Relaxed structures from a DFT study of OH adsorbed on Co/Si-terminated CoSi(100)

They can include metastable forms and reference structures, such as a clean host or a free molecule. Learned potentials proposed many of the starting structures, and made any amorphous part.

A slab (Co48HOSi48), relaxed in rev-vdW-DF2 with the first 48 atoms held:
98
Lattice="12.4992 0 0 -3.1248 9.3744 0 0 0 22.5" pbc="T T F"
Co 0 2.219 6
Co 6.25 2.219 6
Co 3.125 5.344 6
Co 9.374 5.344 6
Co 0 8.469 6
Co 6.25 8.469 6
Si 0.983 0 6.055
Si 7.232 0 6.055
Si 4.107 3.125 6.055
Si 10.357 3.125 6.055
Si 0.983 6.25 6.055
Si 7.232 6.25 6.055
Si 4.687 0.58 6.874
Si 10.937 0.58 6.874
Co 2.468 1.562 6.929
Co 8.718 1.562 6.929
Si 1.562 3.704 6.874
Si 7.812 3.704 6.874
Co -0.657 4.687 6.929
Co 5.593 4.687 6.929
Si -1.562 6.829 6.874
Si 4.687 6.829 6.874
Co 2.468 7.812 6.929
Co 8.718 7.812 6.929
Co 4.687 2.468 8.21
Co 10.937 2.468 8.21
Co 1.562 5.593 8.21
Co 7.812 5.593 8.21
Co -1.562 8.718 8.21
Co 4.687 8.718 8.21
Si 0.58 1.562 8.264
Si 6.829 1.562 8.264
Si 3.704 4.687 8.264
Si 9.954 4.687 8.264
Si 0.58 7.812 8.264
Si 6.829 7.812 8.264
Co 5.344 0 9.139
Co 11.594 0 9.139
Si 3.125 0.983 9.084
Si 9.374 0.983 9.084
Co 2.219 3.125 9.139
Co 8.469 3.125 9.139
Si 0 4.107 9.084
Si 6.25 4.107 9.084
Co -0.906 6.25 9.139
Co 5.344 6.25 9.139
Si 3.125 7.232 9.084
Si 9.374 7.232 9.084
Co 0.013 2.213 10.426
Co 6.268 2.224 10.432
Co 3.132 5.342 10.424
Co 9.389 5.341 10.419
Co 0.012 8.472 10.428
Co 6.26 8.459 10.427
Si 0.983 0 10.495
Si 4.116 3.124 10.492
Si 10.36 3.121 10.491
Si 7.228 6.241 10.495
Si 0.98 6.257 10.488
Si 4.109 9.369 10.489
Si 4.694 0.581 11.309
Si 10.946 0.563 11.3
Co 2.489 1.541 11.312
Co 8.739 1.527 11.306
Si 1.56 3.695 11.298
Si 7.84 3.692 11.289
Co -0.642 4.661 11.308
Si -1.557 6.821 11.301
Si 4.694 6.819 11.321
Co 2.481 7.798 11.31
Co 8.731 7.779 11.312
Co 5.616 4.662 11.365
Co 4.745 2.503 12.62
Co 10.99 2.48 12.605
Co 1.592 5.629 12.602
Co 7.847 5.595 12.604
Co -1.518 8.739 12.614
Co 4.725 8.745 12.611
Si 3.688 4.687 12.733
Si 0.614 1.543 12.847
Si 9.986 4.674 12.845
Si 0.609 7.808 12.848
Si 6.842 7.773 12.828
Si 6.866 1.548 12.852
Co 2.212 3.086 13.406
Co 8.499 3.062 13.384
Co -0.911 6.2 13.401
Co 2.205 9.342 13.423
Co 8.459 9.308 13.403
Si 9.476 0.929 13.46
Si 3.219 0.966 13.476
Si 6.407 4.005 13.534
Si 0.096 4.073 13.47
Co 5.273 6.243 13.491
Si 3.188 7.224 13.487
Si 9.468 7.18 13.463
O 5.757 4.748 14.971
H 4.955 4.32 15.331

A slab (Co48HOSi48), relaxed in rev-vdW-DF2 with the first 48 atoms held:
98
Lattice="12.4992 0 0 -3.1248 9.3744 0 0 0 22.5" pbc="T T F"
Co 0 2.219 6
Co 6.25 2.219 6
Co 3.125 5.344 6
Co 9.374 5.344 6
Co 0 8.469 6
Co 6.25 8.469 6
Si 0.983 0 6.055
Si 7.232 0 6.055
Si 4.107 3.125 6.055
Si 10.357 3.125 6.055
Si 0.983 6.25 6.055
Si 7.232 6.25 6.055
Si 4.687 0.58 6.874
Si 10.937 0.58 6.874
Co 2.468 1.562 6.929
Co 8.718 1.562 6.929
Si 1.562 3.704 6.874
Si 7.812 3.704 6.874
Co -0.657 4.687 6.929
Co 5.593 4.687 6.929
Si -1.562 6.829 6.874
Si 4.687 6.829 6.874
Co 2.468 7.812 6.929
Co 8.718 7.812 6.929
Co 4.687 2.468 8.21
Co 10.937 2.468 8.21
Co 1.562 5.593 8.21
Co 7.812 5.593 8.21
Co -1.562 8.718 8.21
Co 4.687 8.718 8.21
Si 0.58 1.562 8.264
Si 6.829 1.562 8.264
Si 3.704 4.687 8.264
Si 9.954 4.687 8.264
Si 0.58 7.812 8.264
Si 6.829 7.812 8.264
Co 5.344 0 9.139
Co 11.594 0 9.139
Si 3.125 0.983 9.084
Si 9.374 0.983 9.084
Co 2.219 3.125 9.139
Co 8.469 3.125 9.139
Si 0 4.107 9.084
Si 6.25 4.107 9.084
Co -0.906 6.25 9.139
Co 5.344 6.25 9.139
Si 3.125 7.232 9.084
Si 9.374 7.232 9.084
Co 0.012 2.222 10.428
Co 6.26 2.209 10.427
Co 3.143 5.349 10.431
Co 9.387 5.339 10.426
Co 0.008 8.466 10.425
Co 6.265 8.467 10.418
Si 0.98 0.006 10.489
Si 4.109 3.119 10.488
Si 10.358 3.125 10.495
Si 0.991 6.25 10.492
Si 7.235 6.247 10.491
Si 4.103 9.366 10.496
Si 4.693 0.569 11.317
Si 10.943 0.571 11.301
Co 2.48 1.548 11.309
Co 8.73 1.531 11.313
Si 1.57 3.706 11.307
Si 7.821 3.688 11.301
Co -0.636 4.666 11.312
Co 5.614 4.651 11.305
Si -1.563 6.82 11.3
Si 4.715 6.816 11.289
Co 8.732 7.786 11.308
Co 2.493 7.785 11.367
Co 4.726 2.498 12.61
Co 10.981 2.49 12.613
Co 1.618 5.628 12.617
Co 7.863 5.606 12.606
Co 4.728 8.72 12.602
Co -1.531 8.751 12.603
Si 6.842 1.527 12.834
Si 0.61 1.557 12.847
Si 9.986 4.667 12.843
Si 0.567 7.806 12.751
Si 6.862 7.799 12.849
Si 3.741 4.672 12.854
Co 2.207 3.09 13.42
Co 8.459 3.06 13.405
Co -0.917 6.206 13.41
Co 5.372 6.188 13.383
Co 8.465 9.326 13.402
Si 9.469 0.932 13.464
Si 3.191 0.97 13.481
Si 0.096 4.087 13.473
Si 6.351 4.057 13.462
Si 3.275 7.123 13.53
Si 9.469 7.199 13.47
Co 2.148 9.369 13.47
O 2.605 7.849 14.969
H 3.299 8.153 15.585

A slab (Co48HOSi48), relaxed in rev-vdW-DF2 with the first 48 atoms held:
98
Lattice="12.4992 0 0 -3.1248 9.3744 0 0 0 22.5" pbc="T T F"
Co 0 2.219 6
Co 6.25 2.219 6
Co 3.125 5.344 6
Co 9.374 5.344 6
Co 0 8.469 6
Co 6.25 8.469 6
Si 0.983 0 6.055
Si 7.232 0 6.055
Si 4.107 3.125 6.055
Si 10.357 3.125 6.055
Si 0.983 6.25 6.055
Si 7.232 6.25 6.055
Si 4.687 0.58 6.874
Si 10.937 0.58 6.874
Co 2.468 1.562 6.929
Co 8.718 1.562 6.929
Si 1.562 3.704 6.874
Si 7.812 3.704 6.874
Co -0.657 4.687 6.929
Co 5.593 4.687 6.929
Si -1.562 6.829 6.874
Si 4.687 6.829 6.874
Co 2.468 7.812 6.929
Co 8.718 7.812 6.929
Co 4.687 2.468 8.21
Co 10.937 2.468 8.21
Co 1.562 5.593 8.21
Co 7.812 5.593 8.21
Co -1.562 8.718 8.21
Co 4.687 8.718 8.21
Si 0.58 1.562 8.264
Si 6.829 1.562 8.264
Si 3.704 4.687 8.264
Si 9.954 4.687 8.264
Si 0.58 7.812 8.264
Si 6.829 7.812 8.264
Co 5.344 0 9.139
Co 11.594 0 9.139
Si 3.125 0.983 9.084
Si 9.374 0.983 9.084
Co 2.219 3.125 9.139
Co 8.469 3.125 9.139
Si 0 4.107 9.084
Si 6.25 4.107 9.084
Co -0.906 6.25 9.139
Co 5.344 6.25 9.139
Si 3.125 7.232 9.084
Si 9.374 7.232 9.084
Co 0.015 2.217 10.428
Co 6.262 2.217 10.421
Co 3.134 5.342 10.428
Co 9.385 5.338 10.426
Co 0.01 8.467 10.427
Co 6.265 8.47 10.42
Si 0.984 0.001 10.497
Si 4.109 3.124 10.503
Si 10.359 3.124 10.486
Si 0.98 6.249 10.495
Si 7.232 6.243 10.484
Si 4.112 9.37 10.484
Si 4.69 0.58 11.302
Si 10.944 0.572 11.303
Co 2.497 1.54 11.314
Co 8.741 1.544 11.317
Si 1.569 3.697 11.306
Si 7.816 3.679 11.339
Co -0.646 4.659 11.313
Co 5.599 4.666 11.308
Si -1.561 6.819 11.303
Si 4.691 6.823 11.297
Co 2.48 7.792 11.308
Co 8.728 7.786 11.304
Co 4.773 2.522 12.643
Co 10.981 2.493 12.609
Co 1.604 5.618 12.614
Co 7.833 5.596 12.589
Co -1.518 8.737 12.613
Co 4.736 8.73 12.603
Si 0.613 1.549 12.839
Si 6.864 1.515 12.752
Si 9.956 4.65 12.835
Si 0.606 7.795 12.848
Si 3.733 4.685 12.862
Si 6.869 7.795 12.852
Co 2.216 3.076 13.411
Co -0.928 6.192 13.404
Co 5.333 6.224 13.405
Co 2.211 9.333 13.406
Co 8.47 9.324 13.398
Si 9.482 0.927 13.493
Si 3.233 0.958 13.471
Co 8.479 3.005 13.498
Si 0.096 4.07 13.471
Si 3.212 7.203 13.467
Si 9.451 7.182 13.463
Si 6.295 4.137 13.565
O 7.152 3.585 15.009
H 6.751 2.809 15.45
